Relaxed structures: Fm-3m Al(100) on Pnnm RuAs2(101)

5 cells of Al(100) on 1 of RuAs2(101), with [031] along [010]; the film is strained by −1.5% and −1.5% in the plane and +1.8% along its normal. The learned potential PET-MAD placed the film on the substrate, for up to three pairs of terminations. DFT then relaxed up to 6 Å on each side of the interface, with the rest of the substrate held and the rest of the film rigid, and the same atoms of each slab alone.

The interface (Al30As36Ru18), relaxed in r2SCAN+rVV10:
84
Lattice="6.1928 0 0 0 6.1973 0 0 0 48" pbc="T T F"
As 0.852 1.484 7.109
As 2.245 4.581 7.101
Ru 3.028 2.346 7.579
Ru 0.07 5.446 7.576
As 3.943 0.094 7.688
As 5.352 3.191 7.689
As 0.831 0.02 9.67
As 2.267 3.124 9.671
Ru 3.109 0.825 10.095
Ru 6.182 3.924 10.098
As 5.352 1.666 10.5
As 3.94 4.767 10.501
As 2.269 1.658 12.247
As 0.827 4.756 12.247
Ru 0 2.468 12.694
Ru 3.096 5.566 12.694
As 5.366 0.179 13.14
As 3.923 3.278 13.14
As 2.269 0.213 14.867
As 0.827 3.312 14.867
Ru 0 1.024 15.314
Ru 3.096 4.122 15.314
As 3.923 1.834 15.76
As 5.366 4.932 15.76
As 0.827 1.868 17.487
As 2.269 4.966 17.487
Ru 3.096 2.678 17.934
Ru 0 5.777 17.934
As 3.923 0.39 18.38
As 5.366 3.488 18.38
As 0.827 0.424 20.107
As 2.269 3.522 20.107
Ru 3.096 1.234 20.554
Ru 0 4.333 20.554
As 5.366 2.044 21
As 3.923 5.143 21
As 2.269 2.078 22.727
As 0.827 5.177 22.727
Ru 0 2.888 23.174
Ru 3.096 5.987 23.174
As 5.366 0.6 23.62
As 3.923 3.699 23.62
As 2.269 0.629 25.338
As 0.827 3.721 25.341
Ru 0.005 1.446 25.793
Ru 3.087 4.542 25.788
As 3.921 2.268 26.218
As 5.372 5.353 26.211
As 0.86 2.207 28.003
As 2.202 5.303 27.987
Ru 3.091 3.087 28.416
Ru 6.168 6.184 28.39
As 3.879 0.752 28.703
As 5.379 3.849 28.819
Al 2.409 4.373 30.649
Al 1.095 0.655 30.669
Al 4.907 5.714 30.73
Al 3.528 2.005 30.82
Al 6.116 3.151 31.05
Al 2.969 0.058 32.718
Al 5.438 1.277 32.8
Al 1.766 2.52 32.827
Al 4.196 3.822 32.804
Al 0.535 5.053 32.794
Al 1.133 0.695 34.821
Al 3.612 1.929 34.82
Al 6.088 3.164 34.818
Al 2.359 4.417 34.818
Al 4.845 5.644 34.811
Al 2.994 0.069 36.86
Al 5.472 1.308 36.86
Al 1.756 2.548 36.86
Al 4.233 3.787 36.86
Al 0.517 5.027 36.86
Al 1.134 0.688 38.899
Al 3.611 1.927 38.899
Al 6.088 3.166 38.899
Al 2.372 4.406 38.899
Al 4.849 5.645 38.899
Al 2.992 0.067 40.95
Al 5.469 1.306 40.95
Al 1.754 2.546 40.95
Al 4.231 3.785 40.95
Al 0.515 5.025 40.95

The strained slab of Fm-3m Al(100) alone (Al30), relaxed in r2SCAN+rVV10:
30
Lattice="6.1928 0 0 0 6.1973 0 0 0 24" pbc="T T F"
Al 1.114 0.68 7.039
Al 3.591 1.92 7.039
Al 6.068 3.159 7.039
Al 2.353 4.399 7.039
Al 4.83 5.638 7.039
Al 2.972 0.061 9.045
Al 5.449 1.3 9.045
Al 1.734 2.54 9.045
Al 4.211 3.779 9.045
Al 0.495 5.019 9.045
Al 1.114 0.681 11.032
Al 3.591 1.92 11.032
Al 6.069 3.16 11.032
Al 2.353 4.399 11.032
Al 4.83 5.638 11.032
Al 2.972 0.061 13.018
Al 5.449 1.3 13.018
Al 1.734 2.54 13.018
Al 4.211 3.779 13.018
Al 0.495 5.019 13.018
Al 1.112 0.68 15.058
Al 3.589 1.919 15.058
Al 6.066 3.159 15.058
Al 2.35 4.398 15.058
Al 4.827 5.638 15.058
Al 2.97 0.059 17.109
Al 5.447 1.299 17.109
Al 1.732 2.538 17.109
Al 4.209 3.778 17.109
Al 0.493 5.017 17.109
